Relaxed point defects in Ag2S3 (Fdd2)

Each is one defect in a periodic cell, named by the atoms that it adds and removes. Nearby atoms may have rearranged, and its site needn't be the most stable one. Unless it was free, the lattice is the bulk crystal's, which may come from another functional.

P in place of one S atom (Ag20PS29, charge -1), loosely relaxed in r2SCAN+rVV10:
50
Lattice="-6.0811 8.3721 0 -6.0811 -8.3721 0 -6.0811 0 10.9615" pbc="T T T"
S -1.264 -1.14 0.035
S -10.892 1.135 0.029
S -9.122 -4.189 0.199
Ag -3.514 -0.725 1.079
Ag -8.637 0.722 1.067
S -4.351 -3.132 1.211
S -7.807 3.128 1.209
P -12.153 -0.006 1.335
Ag -6.697 -3.352 2.131
Ag -5.459 3.344 2.128
S -7.511 -0.981 2.416
S -4.653 0.971 2.421
S -9.121 4.181 2.443
Ag -7.905 -7.562 2.805
Ag -10.317 -0.81 2.809
S -7.814 -5.167 3.407
S -10.432 -3.209 3.406
S -6.084 -0.004 3.585
Ag -11.554 3.457 4.274
Ag -6.694 4.908 4.265
S -13.503 -1.058 4.581
S -10.822 1.052 4.586
S -9.124 -4.187 4.709
Ag -3.653 -0.621 5.275
Ag -8.511 0.613 5.276
S -7.827 3.109 5.548
S -10.413 5.255 5.549
S -12.162 -0.006 5.792
Ag -11.575 -4.896 6.436
Ag -6.666 -3.475 6.445
S -7.39 -1.063 6.689
S -4.769 1.059 6.688
S -9.119 4.182 6.785
Ag -9.732 -0.686 7.56
Ag -14.586 0.678 7.553
S -10.42 -3.138 7.744
S -13.903 3.131 7.741
S -6.081 0 7.916
Ag -12.741 -3.451 8.641
Ag -11.578 3.441 8.636
S -13.479 -1.044 8.943
S -10.844 1.035 8.945
S -9.121 -4.191 8.985
Ag -15.85 -0.684 9.762
Ag -8.474 0.677 9.768
S -7.819 3.144 9.914
S -10.422 5.221 9.91
S -12.162 -0.005 10.181
Ag -11.635 -4.842 10.903
Ag -12.686 4.837 10.902

P in place of one S atom (Ag20PS29, charge +1), relaxed in r2SCAN+rVV10:
50
Lattice="-6.0811 8.3721 0 -6.0811 -8.3721 0 -6.0811 0 10.9615" pbc="T T T"
S -1.281 -1.096 0.06
S -9.1 -4.199 0.188
S -10.912 1.104 0.348
Ag -3.664 -0.66 0.874
S -4.322 -3.093 1.12
S -7.837 3.187 1.131
Ag -8.5 0.789 1.212
P -12.19 -0.142 1.434
Ag -6.633 -3.372 2.027
Ag -5.533 3.368 2.054
S -4.623 1.042 2.392
S -9.101 4.273 2.387
S -7.363 -0.997 2.455
Ag -2.057 0.712 2.774
Ag -9.933 -0.811 3.041
S -7.71 -5.22 3.257
S -10.411 -3.251 3.322
S -5.946 0.005 3.626
Ag -11.517 3.51 4.276
Ag -6.667 4.919 4.252
S -9.08 -4.309 4.516
S -13.542 -1.055 4.541
S -10.933 1.031 4.462
Ag -8.617 0.7 5.331
Ag -3.659 -0.673 5.424
S -7.868 3.13 5.491
S -10.454 5.249 5.626
S -12.253 0.054 5.734
Ag -11.662 -4.972 6.462
Ag -6.739 -3.471 6.456
S -7.438 -1.04 6.627
S -4.783 1.029 6.81
S -9.124 4.158 6.803
S -10.444 -3.174 7.636
Ag -9.785 -0.726 7.552
Ag -14.678 0.668 7.779
S -13.945 3.123 7.766
S -6.161 -0.057 7.945
Ag -12.749 -3.35 8.608
Ag -11.591 3.432 8.605
S -10.806 1.038 8.928
S -9.179 -4.167 8.963
S -13.514 -0.995 9.134
Ag -8.368 0.744 9.627
S -13.851 -5.187 9.88
S -10.392 5.218 9.884
Ag -15.868 -0.718 10.057
S -12.087 0.051 10.25
Ag -11.54 -4.867 10.784
Ag -12.707 4.89 10.797

P in place of one S atom (Ag20PS29, atomic moments summing to 0.6 μB), relaxed in r2SCAN+rVV10:
50
Lattice="-6.0811 8.3721 0 -6.0811 -8.3721 0 -6.0811 0 10.9615" pbc="T T T"
S -1.266 -1.116 0.116
S -10.889 1.111 0.112
S -9.122 -4.19 0.197
Ag -3.58 -0.715 1.059
Ag -8.574 0.71 1.054
S -4.326 -3.131 1.16
S -7.832 3.125 1.159
P -12.157 -0.002 1.379
Ag -6.642 -3.342 2.075
Ag -5.515 3.335 2.076
S -7.484 -1 2.428
S -4.677 0.992 2.431
S -9.121 4.181 2.411
Ag -8.067 -7.611 2.875
Ag -10.166 -0.763 2.877
S -7.782 -5.16 3.31
S -10.462 -3.215 3.311
S -6.082 -0.003 3.611
Ag -11.55 3.48 4.264
Ag -6.696 4.885 4.257
S -9.121 -4.187 4.568
S -13.477 -1.062 4.558
S -10.846 1.056 4.56
Ag -3.62 -0.659 5.344
Ag -8.54 0.651 5.342
S -7.831 3.114 5.555
S -10.409 5.251 5.555
S -12.162 -0.003 5.785
Ag -11.586 -4.925 6.453
Ag -6.652 -3.45 6.46
S -7.402 -1.049 6.713
S -4.757 1.043 6.711
S -9.12 4.182 6.798
Ag -9.735 -0.695 7.607
Ag -14.585 0.689 7.606
S -10.414 -3.148 7.711
S -13.909 3.143 7.71
S -6.079 -0.001 7.941
Ag -12.74 -3.422 8.623
Ag -11.583 3.411 8.622
S -9.121 -4.189 8.97
S -13.493 -1.03 8.99
S -10.829 1.021 8.992
Ag -15.881 -0.717 9.787
Ag -8.441 0.709 9.788
S -7.812 3.161 9.901
S -10.429 5.203 9.896
S -12.163 -0.004 10.228
Ag -11.599 -4.855 10.842
Ag -12.72 4.85 10.842

As in place of one S atom (Ag20AsS29, charge -1), loosely relaxed in r2SCAN+rVV10:
50
Lattice="-6.0811 8.3721 0 -6.0811 -8.3721 0 -6.0811 0 10.9615" pbc="T T T"
S -1.333 -1.155 0.034
S -10.823 1.147 0.043
S -9.121 -4.189 0.207
Ag -3.618 -0.76 0.976
Ag -8.534 0.75 0.969
S -4.389 -3.165 1.232
S -7.768 3.155 1.231
As -12.16 -0.008 1.505
Ag -6.748 -3.445 2.108
Ag -5.407 3.437 2.106
S -7.454 -1.009 2.332
S -4.702 1.001 2.329
S -9.12 4.179 2.448
Ag -9.992 -0.696 2.945
Ag -2.158 0.695 2.944
S -10.403 -3.152 3.448
S -7.838 -5.223 3.451
S -6.078 -0.002 3.539
Ag -11.571 3.478 4.267
Ag -6.673 4.887 4.259
S -13.49 -1.087 4.597
S -10.833 1.079 4.595
S -9.121 -4.186 4.734
Ag -3.666 -0.633 5.266
Ag -8.496 0.631 5.268
S -7.821 3.114 5.553
S -10.417 5.253 5.554
S -12.161 -0.006 5.79
Ag -11.563 -4.89 6.445
Ag -6.675 -3.48 6.45
S -7.383 -1.06 6.677
S -4.778 1.059 6.675
S -9.118 4.184 6.786
Ag -14.604 0.686 7.547
Ag -9.718 -0.691 7.551
S -10.424 -3.132 7.765
S -13.899 3.128 7.761
S -6.08 0.001 7.915
Ag -12.754 -3.46 8.643
Ag -11.569 3.454 8.638
S -13.486 -1.051 8.906
S -10.843 1.044 8.908
S -9.121 -4.19 8.996
Ag -15.865 -0.688 9.751
Ag -8.467 0.683 9.756
S -7.819 3.139 9.923
S -10.421 5.225 9.918
S -12.165 -0.005 10.134
Ag -11.612 -4.874 10.873
Ag -12.706 4.863 10.87

As in place of one S atom (Ag20AsS29, charge +1), relaxed in r2SCAN+rVV10:
50
Lattice="-6.0811 8.3721 0 -6.0811 -8.3721 0 -6.0811 0 10.9615" pbc="T T T"
S -1.344 -1.132 0.027
S -9.115 -4.198 0.211
S -10.847 1.146 0.209
Ag -3.669 -0.69 0.915
Ag -8.497 0.746 1.087
S -4.337 -3.12 1.169
S -7.817 3.156 1.171
As -12.165 -0.114 1.497
Ag -5.504 3.405 2.048
Ag -6.647 -3.424 2.06
S -7.361 -1.023 2.382
S -4.693 1.035 2.366
S -9.108 4.223 2.411
Ag -2.206 0.739 2.879
Ag -9.829 -0.818 3.032
S -7.725 -5.226 3.341
S -10.426 -3.23 3.365
S -6.009 -0.005 3.605
Ag -11.478 3.495 4.284
Ag -6.697 4.885 4.254
S -10.894 1.022 4.423
S -13.502 -1.06 4.498
S -9.096 -4.274 4.569
Ag -8.591 0.698 5.346
Ag -3.621 -0.657 5.389
S -7.853 3.126 5.55
S -10.427 5.268 5.615
S -12.204 0.032 5.693
Ag -11.625 -4.939 6.476
Ag -6.694 -3.449 6.46
S -7.422 -1.031 6.661
S -4.778 1.041 6.743
S -9.118 4.185 6.826
Ag -9.744 -0.705 7.594
S -10.442 -3.143 7.683
Ag -14.676 0.699 7.734
S -13.933 3.145 7.743
S -6.125 -0.017 7.937
Ag -12.768 -3.362 8.609
Ag -11.588 3.425 8.607
S -10.82 1.04 8.939
S -9.157 -4.165 8.968
S -13.523 -0.994 9.059
Ag -8.404 0.762 9.716
S -13.865 -5.184 9.903
Ag -15.909 -0.744 9.945
S -10.427 5.199 9.915
S -12.126 0.034 10.225
Ag -11.546 -4.847 10.78
Ag -12.765 4.869 10.788

As in place of one S atom (Ag20AsS29, atomic moments summing to 0.6 μB), relaxed in r2SCAN+rVV10:
50
Lattice="-6.0811 8.3721 0 -6.0811 -8.3721 0 -6.0811 0 10.9615" pbc="T T T"
S -1.323 -1.134 0.068
S -10.81 1.138 0.064
S -9.116 -4.187 0.206
Ag -3.614 -0.729 0.997
Ag -8.514 0.715 0.975
S -4.347 -3.146 1.197
S -7.791 3.137 1.193
As -12.15 0.01 1.48
Ag -6.679 -3.424 2.069
Ag -5.454 3.422 2.064
S -7.422 -1.023 2.343
S -4.724 1.016 2.339
S -9.112 4.175 2.427
Ag -9.906 -0.723 2.993
Ag -2.234 0.732 3.002
S -7.794 -5.198 3.375
S -10.436 -3.167 3.374
S -6.074 0.001 3.562
Ag -6.695 4.873 4.247
Ag -11.539 3.49 4.26
S -13.463 -1.068 4.527
S -10.842 1.063 4.536
S -9.115 -4.182 4.619
Ag -3.625 -0.668 5.315
Ag -8.519 0.656 5.319
S -7.821 3.113 5.56
S -10.405 5.251 5.565
S -12.154 -0.005 5.753
Ag -11.571 -4.914 6.447
Ag -6.655 -3.46 6.457
S -7.389 -1.051 6.686
S -4.759 1.045 6.674
S -9.111 4.181 6.8
Ag -9.714 -0.7 7.589
Ag -14.599 0.696 7.581
S -10.416 -3.142 7.727
S -13.901 3.139 7.726
S -6.072 0.002 7.916
Ag -12.748 -3.433 8.618
Ag -11.575 3.423 8.625
S -13.493 -1.036 8.933
S -10.828 1.027 8.942
S -9.118 -4.188 8.975
Ag -15.888 -0.724 9.75
Ag -8.438 0.719 9.764
S -7.801 3.16 9.916
S -10.426 5.203 9.906
S -12.161 -0.009 10.168
Ag -11.574 -4.859 10.828
Ag -12.732 4.862 10.834

Nb in place of one S atom (Ag20NbS29, charge +1), relaxed in r2SCAN+rVV10:
50
Lattice="-6.0811 8.3721 0 -6.0811 -8.3721 0 -6.0811 0 10.9615" pbc="T T T"
S -9.127 -4.184 0.129
S -10.841 1.339 0.445
S -1.318 -1.339 0.453
S -4.365 -3.167 1.141
Ag -3.854 -0.752 1.081
Ag -8.301 0.749 1.066
S -7.8 3.165 1.148
Nb -12.163 0.006 1.766
Ag -6.619 -3.519 2.141
Ag -5.548 3.523 2.146
S -7.258 -1.116 2.42
S -4.907 1.118 2.419
S -9.126 4.185 2.379
Ag -9.688 -1.085 2.624
Ag -2.478 1.091 2.631
S -7.749 -5.152 3.539
S -10.501 -3.213 3.538
S -6.084 0.002 3.722
S -13.408 -0.909 3.958
S -10.914 0.918 3.954
Ag -11.383 3.463 4.279
Ag -6.87 4.918 4.28
S -9.126 -4.182 4.761
Ag -3.547 -0.641 5.176
Ag -8.608 0.652 5.173
S -12.159 0.004 5.357
S -7.865 3.081 5.606
S -10.381 5.3 5.604
Ag -11.619 -4.891 6.499
Ag -6.63 -3.477 6.497
S -7.422 -1.037 6.634
S -4.74 1.042 6.635
S -9.124 4.19 6.846
S -10.403 -3.096 7.721
S -13.921 3.094 7.713
Ag -9.522 -0.629 7.8
S -6.082 0.003 7.848
Ag -14.802 0.627 7.803
Ag -12.784 -3.234 8.538
Ag -11.541 3.226 8.536
S -9.12 -4.19 8.957
S -13.64 -0.955 9.172
S -10.682 0.95 9.176
S -7.844 3.189 9.779
S -10.412 5.183 9.779
S -12.161 -0.004 10.307
Ag -16.129 -0.82 10.47
Ag -8.193 0.823 10.482
Ag -11.68 -4.753 10.692
Ag -12.658 4.747 10.685

Nb in place of one S atom (Ag20NbS29, charge +3), loosely relaxed in r2SCAN+rVV10:
50
Lattice="-6.0811 8.3721 0 -6.0811 -8.3721 0 -6.0811 0 10.9615" pbc="T T T"
S -9.069 -4.215 0.178
S -1.333 -1.261 0.391
S -10.884 1.289 0.425
S -4.353 -3.1 1.114
Ag -3.726 -0.691 1.094
S -7.885 3.166 1.128
Ag -8.548 0.771 1.251
Nb -12.125 -0.068 1.77
Ag -6.692 -3.441 1.852
Ag -5.606 3.417 2.014
S -7.285 -1.017 2.373
S -4.828 1.069 2.417
S -9.156 4.239 2.391
Ag -2.412 1.091 2.821
Ag -9.676 -1.182 2.893
S -7.648 -5.1 3.398
S -10.519 -3.357 3.45
S -6.054 -0.006 3.682
S -13.378 -0.966 3.976
S -10.948 0.927 3.956
Ag -11.356 3.556 4.179
Ag -6.835 4.851 4.283
S -9.072 -4.251 4.631
Ag -3.52 -0.684 5.273
Ag -8.662 0.677 5.257
S -12.171 0.009 5.365
S -7.897 3.072 5.602
S -10.392 5.301 5.624
Ag -6.608 -3.488 6.533
Ag -11.68 -4.931 6.557
S -7.416 -1.053 6.577
S -4.758 1.037 6.615
S -9.134 4.189 6.848
S -10.422 -3.128 7.663
Ag -9.538 -0.702 7.749
S -6.095 -0.024 7.818
Ag -14.818 0.698 7.808
S -13.903 3.118 7.751
Ag -12.813 -3.187 8.538
Ag -11.514 3.257 8.592
S -9.131 -4.153 8.953
S -10.703 0.923 9.08
S -13.631 -0.896 9.154
S -13.844 -5.169 9.818
S -10.398 5.172 9.881
Ag -8.261 0.779 10.164
Ag -16.051 -0.779 10.309
S -12.149 0.032 10.286
Ag -11.495 -4.758 10.555
Ag -12.727 4.79 10.671

Nb in place of one S atom (Ag20NbS29, atomic moments summing to 0.8 μB), relaxed in r2SCAN+rVV10:
50
Lattice="-6.0811 8.3721 0 -6.0811 -8.3721 0 -6.0811 0 10.9615" pbc="T T T"
S -9.126 -4.184 0.115
S -1.34 -1.347 0.373
S -10.818 1.348 0.368
Ag -3.782 -0.746 1.09
Ag -8.379 0.746 1.078
S -4.376 -3.153 1.167
S -7.788 3.153 1.172
Nb -12.165 0.007 1.696
Ag -6.615 -3.506 2.204
Ag -5.548 3.511 2.202
S -7.273 -1.102 2.41
S -4.896 1.105 2.41
S -9.124 4.187 2.383
Ag -9.727 -1.143 2.544
Ag -2.443 1.149 2.553
S -7.745 -5.147 3.578
S -10.501 -3.219 3.575
S -6.087 0.002 3.71
S -13.437 -0.936 4.011
S -10.887 0.94 4.005
Ag -11.358 3.431 4.306
Ag -6.884 4.946 4.312
S -9.124 -4.181 4.805
Ag -3.526 -0.598 5.154
Ag -8.635 0.606 5.151
S -12.159 0.003 5.381
S -7.862 3.07 5.603
S -10.383 5.308 5.6
Ag -11.614 -4.885 6.486
Ag -6.632 -3.486 6.481
S -7.42 -1.037 6.631
S -4.743 1.04 6.632
S -9.124 4.19 6.836
S -10.396 -3.092 7.727
S -13.927 3.091 7.72
Ag -9.533 -0.621 7.786
S -6.083 0.003 7.848
Ag -14.794 0.62 7.791
Ag -12.767 -3.239 8.546
Ag -11.555 3.234 8.54
S -9.119 -4.189 8.964
S -13.628 -0.961 9.163
S -10.692 0.959 9.165
S -7.839 3.207 9.763
S -10.414 5.167 9.762
S -12.162 -0.001 10.305
Ag -16.147 -0.849 10.452
Ag -8.185 0.854 10.464
Ag -12.633 4.738 10.739
Ag -11.705 -4.742 10.75

Nb in place of one S atom (Ag20NbS29, charge +2, atomic moments summing to 0.8 μB), loosely relaxed in r2SCAN+rVV10:
50
Lattice="-6.0811 8.3721 0 -6.0811 -8.3721 0 -6.0811 0 10.9615" pbc="T T T"
S -9.057 -4.23 0.159
S -1.374 -1.256 0.354
S -10.825 1.291 0.406
Ag -3.779 -0.67 1.038
S -4.376 -3.106 1.12
S -7.864 3.188 1.121
Ag -8.433 0.753 1.18
Nb -12.138 -0.053 1.723
Ag -6.692 -3.511 1.921
Ag -5.61 3.452 2.093
S -7.274 -1.088 2.376
S -4.855 1.096 2.428
S -9.155 4.244 2.371
Ag -2.473 0.97 2.918
Ag -9.645 -1.049 2.972
S -7.692 -5.176 3.411
S -10.484 -3.285 3.444
S -6.057 -0.034 3.689
S -10.953 0.953 3.948
S -13.361 -0.986 3.966
Ag -11.397 3.567 4.194
Ag -6.809 4.859 4.298
S -9.084 -4.248 4.64
Ag -3.535 -0.688 5.249
Ag -8.622 0.678 5.241
S -12.166 0.011 5.358
S -7.893 3.078 5.6
S -10.397 5.299 5.63
Ag -11.65 -4.937 6.517
Ag -6.643 -3.495 6.492
S -7.431 -1.054 6.617
S -4.753 1.027 6.63
S -9.142 4.177 6.855
S -10.412 -3.104 7.631
S -13.922 3.106 7.749
Ag -9.551 -0.648 7.767
S -6.089 -0.028 7.842
Ag -14.822 0.659 7.822
Ag -12.789 -3.202 8.508
Ag -11.545 3.296 8.579
S -9.142 -4.138 8.933
S -10.726 0.97 9.093
S -13.631 -0.93 9.164
S -7.764 3.195 9.78
S -10.375 5.177 9.863
Ag -8.224 0.769 10.123
Ag -16.081 -0.784 10.331
S -12.162 0.041 10.29
Ag -11.52 -4.765 10.562
Ag -12.663 4.801 10.714

Nb in place of one S atom (Ag20NbS29, charge -1), relaxed in r2SCAN+rVV10:
50
Lattice="-6.0811 8.3721 0 -6.0811 -8.3721 0 -6.0811 0 10.9615" pbc="T T T"
S -9.03 -3.956 0.223
Ag -6.675 4.742 0.401
S -10.763 0.457 0.527
Ag -6.318 -5.971 0.687
Ag -8.187 0.629 0.901
S -4.569 -3.825 0.992
Ag -3.739 -1.416 1.069
Nb -6.747 7.85 1.129
S -7.755 2.981 1.689
S -5.012 0.698 1.972
Ag -4.93 3.137 2.124
Ag -6.605 -3.546 2.329
Ag -2.477 1.367 2.403
S -9.426 3.82 2.549
S -7.55 -1.206 2.691
Ag -10.142 -0.799 2.656
S -7.724 7.244 3.129
S -10.566 -3.147 3.362
S -6.152 -0.002 3.616
S -7.858 -5.091 3.823
S -10.714 0.945 4.523
Ag -11.501 3.356 4.62
S -9.207 -3.803 4.793
Ag -3.568 -0.636 4.785
Ag -12.478 -2.312 5.08
Ag -8.311 1.235 5.296
S -7.582 3.723 5.506
S -10.421 5.412 5.595
S -11.674 -0.132 6.063
S -10.471 -7.105 6.306
Ag -11.335 -4.596 6.457
Ag -6.593 -3.076 6.759
S -7.246 -0.604 6.761
Ag -14.053 0.69 6.767
S -9.03 4.47 6.825
S -13.771 3.236 7.574
S -5.673 0.43 7.722
Ag -9.575 -0.393 7.776
S -10.182 -3.083 8.148
Ag -12.535 -3.385 8.748
S -13.633 -1.066 8.668
Ag -11.672 3.416 8.868
S -9.027 -4.547 9.056
Ag -16.088 -0.78 9.261
S -10.964 1.046 9.363
S -7.909 3.341 9.817
S -10.608 5.231 10.105
S -12.473 -0.184 10.165
S -7.774 -1.5 10.319
Ag -8.722 0.952 10.548

Sb in place of one S atom (Ag20S29Sb, charge -1), loosely relaxed in r2SCAN+rVV10:
50
Lattice="-6.0811 8.3721 0 -6.0811 -8.3721 0 -6.0811 0 10.9615" pbc="T T T"
S -9.12 -4.188 0.221
Ag -3.634 -0.755 0.929
Ag -8.515 0.744 0.921
S -4.403 -3.158 1.285
S -7.752 3.149 1.284
Sb -12.167 0.002 1.521
Ag -6.773 -3.473 2.141
Ag -5.376 3.469 2.129
S -7.432 -1.011 2.296
S -4.724 1.003 2.292
S -9.12 4.179 2.48
Ag -9.873 -0.691 3.008
Ag -2.283 0.688 3.012
S -7.85 -5.24 3.509
S -10.386 -3.138 3.506
S -6.077 -0.001 3.523
Ag -11.564 3.461 4.274
Ag -6.676 4.901 4.26
S -13.51 -1.087 4.632
S -10.811 1.076 4.631
S -9.119 -4.188 4.799
Ag -3.704 -0.646 5.286
Ag -8.456 0.642 5.29
S -7.817 3.12 5.561
S -10.421 5.247 5.563
S -12.161 -0.006 5.806
Ag -11.551 -4.885 6.434
Ag -6.685 -3.489 6.442
S -7.376 -1.069 6.688
S -4.785 1.065 6.682
S -9.119 4.183 6.797
Ag -9.728 -0.697 7.537
Ag -14.597 0.692 7.534
S -10.429 -3.129 7.775
S -13.897 3.124 7.772
S -6.079 0 7.927
Ag -12.771 -3.471 8.614
Ag -11.561 3.461 8.622
S -13.474 -1.061 8.873
S -10.855 1.054 8.877
S -9.122 -4.19 8.995
Ag -15.867 -0.724 9.694
Ag -8.464 0.72 9.698
S -7.809 3.149 9.937
S -10.431 5.215 9.934
S -12.164 -0.006 10.103
S -7.495 -1.222 10.844
Ag -11.612 -4.824 10.874
S -16.823 1.215 10.854
Ag -12.709 4.82 10.876

Sb in place of one S atom (Ag20S29Sb, charge +1), loosely relaxed in r2SCAN+rVV10:
50
Lattice="-6.0811 8.3721 0 -6.0811 -8.3721 0 -6.0811 0 10.9615" pbc="T T T"
S -10.768 1.209 0.004
S -9.116 -4.188 0.237
Ag -3.641 -0.685 0.936
Ag -8.527 0.706 1.021
S -4.349 -3.112 1.236
S -7.81 3.124 1.238
Sb -12.156 -0.095 1.494
Ag -6.687 -3.445 2.062
Ag -5.478 3.426 2.06
S -7.368 -1.028 2.341
S -4.731 1.026 2.344
S -9.115 4.205 2.451
Ag -2.308 0.75 3.008
Ag -9.773 -0.812 3.081
S -7.747 -5.223 3.392
S -10.43 -3.214 3.406
S -6.045 -0.007 3.587
Ag -11.482 3.5 4.278
Ag -6.71 4.886 4.264
S -13.489 -1.058 4.545
S -10.862 1.037 4.47
S -9.104 -4.249 4.619
Ag -3.639 -0.665 5.39
Ag -8.543 0.697 5.36
S -7.845 3.127 5.574
S -10.415 5.269 5.611
S -12.176 0.032 5.729
Ag -11.604 -4.925 6.469
Ag -6.676 -3.443 6.463
S -7.41 -1.037 6.683
S -4.775 1.056 6.719
S -9.119 4.188 6.835
Ag -9.736 -0.704 7.598
S -10.438 -3.138 7.703
Ag -14.64 0.719 7.668
S -13.914 3.151 7.734
S -6.105 0.003 7.932
Ag -12.774 -3.385 8.6
Ag -11.568 3.42 8.602
S -10.837 1.036 8.933
S -9.143 -4.173 8.962
S -13.51 -1.007 8.984
Ag -8.418 0.8 9.714
Ag -15.917 -0.775 9.824
S -13.857 -5.172 9.942
S -10.454 5.183 9.95
S -12.152 0.018 10.196
Ag -11.529 -4.794 10.792
S -7.513 -1.214 10.835
Ag -12.795 4.8 10.796

Sb in place of one S atom (Ag20S29Sb, atomic moments summing to 0.6 μB), loosely relaxed in r2SCAN+rVV10:
50
Lattice="-6.0811 8.3721 0 -6.0811 -8.3721 0 -6.0811 0 10.9615" pbc="T T T"
S -9.121 -4.188 0.235
Ag -8.525 0.707 0.945
Ag -3.629 -0.718 0.957
S -4.369 -3.136 1.264
S -7.786 3.126 1.264
Sb -12.159 -0.003 1.488
Ag -6.718 -3.457 2.1
Ag -5.434 3.454 2.094
S -7.407 -1.024 2.308
S -4.751 1.018 2.307
S -9.12 4.179 2.473
Ag -9.813 -0.723 3.067
Ag -2.343 0.72 3.068
S -7.813 -5.219 3.44
S -10.427 -3.156 3.44
S -6.08 -0.002 3.547
Ag -11.538 3.478 4.271
Ag -6.705 4.885 4.262
S -13.49 -1.07 4.576
S -10.831 1.061 4.577
S -9.12 -4.187 4.688
Ag -3.67 -0.679 5.341
Ag -8.487 0.673 5.34
S -7.822 3.12 5.582
S -10.414 5.245 5.582
S -12.161 -0.005 5.779
Ag -11.563 -4.904 6.449
Ag -6.67 -3.469 6.455
S -7.386 -1.058 6.688
S -4.773 1.055 6.685
S -9.119 4.182 6.82
Ag -9.722 -0.706 7.573
Ag -14.599 0.702 7.572
S -10.425 -3.138 7.748
S -13.9 3.135 7.744
S -6.079 0 7.924
Ag -12.766 -3.443 8.611
Ag -11.562 3.433 8.615
S -13.485 -1.044 8.906
S -10.844 1.035 8.907
S -9.122 -4.189 8.981
Ag -15.89 -0.759 9.708
Ag -8.441 0.753 9.712
S -13.876 -5.201 9.948
S -10.447 5.192 9.945
S -12.164 -0.006 10.139
Ag -11.568 -4.806 10.838
Ag -12.757 4.8 10.837
S -7.501 -1.214 10.868
S -16.819 1.21 10.87

Ge in place of one S atom (Ag20GeS29, charge -2), loosely relaxed in r2SCAN+rVV10:
50
Lattice="-6.0811 8.3721 0 -6.0811 -8.3721 0 -6.0811 0 10.9615" pbc="T T T"
S -9.12 -4.186 0.222
Ag -3.496 -0.787 0.941
Ag -8.654 0.784 0.941
S -4.409 -3.14 1.338
S -7.745 3.135 1.338
Ge -12.162 -0.003 1.357
Ag -6.832 -3.411 2.189
Ag -5.314 3.405 2.181
S -7.519 -0.955 2.315
S -4.641 0.948 2.309
S -9.12 4.18 2.526
Ag -8.062 -7.602 2.761
Ag -10.177 -0.775 2.761
S -7.859 -5.241 3.54
S -10.385 -3.133 3.539
S -6.079 0 3.497
Ag -6.685 4.915 4.241
Ag -11.558 3.441 4.256
S -13.514 -1.057 4.622
S -10.811 1.044 4.626
S -9.124 -4.187 4.89
Ag -3.692 -0.608 5.221
Ag -8.474 0.596 5.222
S -7.806 3.106 5.573
S -10.435 5.255 5.576
S -12.163 -0.007 5.823
Ag -11.53 -4.84 6.428
Ag -6.714 -3.535 6.429
S -7.365 -1.082 6.655
S -4.797 1.078 6.652
S -9.117 4.183 6.791
Ag -14.629 0.67 7.546
Ag -9.693 -0.675 7.553
S -10.416 -3.107 7.846
S -13.907 3.103 7.846
S -6.08 0.001 7.897
Ag -12.748 -3.474 8.643
Ag -11.568 3.466 8.634
S -13.477 -1.064 8.908
S -10.849 1.056 8.914
S -9.121 -4.189 9.062
Ag -15.88 -0.724 9.72
Ag -8.443 0.723 9.718
S -7.811 3.156 9.933
S -10.426 5.211 9.927
S -12.165 -0.006 10.13
S -7.388 -1.214 10.789
S -16.932 1.211 10.796
Ag -11.641 -4.809 10.96
Ag -12.678 4.803 10.955

Ge in place of one S atom (Ag20GeS29), loosely relaxed in r2SCAN+rVV10:
50
Lattice="-6.0811 8.3721 0 -6.0811 -8.3721 0 -6.0811 0 10.9615" pbc="T T T"
S -10.856 1.183 0.083
S -9.118 -4.199 0.185
Ag -3.552 -0.66 0.978
Ag -8.617 0.714 1.073
S -4.337 -3.091 1.191
S -7.822 3.125 1.2
Ge -12.104 -0.144 1.439
Ag -6.671 -3.388 2.034
Ag -5.499 3.371 2.055
S -7.431 -1.003 2.377
S -4.682 1.001 2.394
S -9.117 4.216 2.421
Ag -8.233 -7.692 3.001
Ag -9.936 -0.771 3.066
S -7.75 -5.239 3.272
S -10.417 -3.233 3.333
S -6.052 -0.015 3.592
Ag -11.534 3.498 4.241
Ag -6.674 4.892 4.238
S -9.091 -4.284 4.543
S -13.479 -1.074 4.612
S -10.862 1.058 4.577
Ag -3.627 -0.658 5.4
Ag -8.535 0.674 5.352
S -7.844 3.129 5.532
S -10.422 5.257 5.562
S -12.176 0.026 5.817
Ag -11.623 -4.916 6.468
Ag -6.668 -3.454 6.451
S -7.414 -1.046 6.698
S -4.777 1.057 6.721
S -9.126 4.184 6.792
Ag -9.753 -0.678 7.603
S -10.423 -3.129 7.665
Ag -14.663 0.7 7.713
S -13.932 3.145 7.714
S -6.105 -0.001 7.943
Ag -12.744 -3.349 8.608
Ag -11.604 3.411 8.607
S -9.146 -4.162 8.946
S -10.816 1.051 8.989
S -13.523 -0.995 9.057
Ag -8.358 0.771 9.699
S -13.857 -5.166 9.883
Ag -15.971 -0.757 9.867
S -10.449 5.183 9.904
S -12.143 0.034 10.239
Ag -11.538 -4.803 10.791
Ag -12.779 4.832 10.814
S -7.43 -1.16 10.928
